Relaxed point defects in GeAl4Te4 (I-4)

Each is one defect in a periodic cell, named by the atoms that it adds and removes. Nearby atoms may have rearranged, and its site needn't be the most stable one. Unless it was free, the lattice is the bulk crystal's, which may come from another functional.

One Te vacancy (Al32Ge8Te31), relaxed in r2SCAN+rVV10:
71
Lattice="-9.3923 9.3923 0 -18.7846 0 0 9.3923 0 11.9354" pbc="T T T"
Te -3.79 1.776 0.013
Te -11.201 5.558 0.011
Te -24.388 7.626 0.025
Te -14.97 7.616 0.045
Ge -18.784 9.386 0.021
Te -13.23 1.773 0.076
Al -17.808 1.727 1.432
Al -8.497 1.773 1.441
Al -19.711 7.621 1.444
Al -10.257 7.633 1.413
Al -2.931 3.799 1.525
Al -6.446 5.604 1.543
Al -12.388 3.78 1.635
Al -15.838 5.603 1.58
Te -6.474 0.89 2.93
Te -21.733 8.515 2.941
Te -12.279 8.545 2.893
Te -10.291 2.928 3.045
Te -0.863 2.923 2.975
Ge -4.687 4.693 2.97
Te -17.903 6.464 3.04
Te -8.454 6.53 3.043
Ge -14.133 4.705 3.08
Te -15.891 1.216 3.22
Al -5.602 2.938 4.4
Al -3.77 6.445 4.403
Al -13.177 6.531 4.383
Al -1.778 0.95 4.493
Al -17.026 8.494 4.537
Al -7.546 8.557 4.53
Al -11.207 0.929 4.559
Al -15.222 3.383 4.9
Te -7.614 3.805 5.915
Te -1.742 5.539 5.898
Te -11.169 5.619 5.922
Ge -9.409 9.377 5.894
Te -3.814 1.761 6
Te -13.23 1.868 6.037
Te -14.998 7.57 6.01
Te -5.543 7.615 6.025
Ge -18.815 9.389 5.956
Al -15.785 5.2 7.059
Al -8.484 1.743 7.387
Al -19.632 7.578 7.387
Al -10.306 7.639 7.407
Al -2.957 3.795 7.496
Al -6.449 5.593 7.509
Al 0.711 1.483 7.62
Al -12.275 3.796 7.565
Te -17.765 6.325 8.781
Te -6.458 0.871 8.879
Te 2.924 0.887 8.897
Ge -14.13 4.71 8.862
Te -12.322 8.523 8.902
Te -2.861 8.475 8.911
Te -10.221 2.925 9.019
Te -0.914 2.945 9.039
Ge -4.697 4.689 8.958
Te -8.498 6.481 8.985
Al -13.245 6.456 10.335
Al -5.611 2.918 10.379
Al 3.822 2.974 10.362
Al -3.779 6.451 10.389
Al -17.01 8.37 10.378
Al -11.104 0.895 10.503
Al -7.634 8.472 10.524
Al -1.791 0.881 10.555
Te -7.603 3.812 11.9
Te 1.785 3.808 11.885
Te -11.201 5.603 11.854
Ge -18.705 9.348 11.887
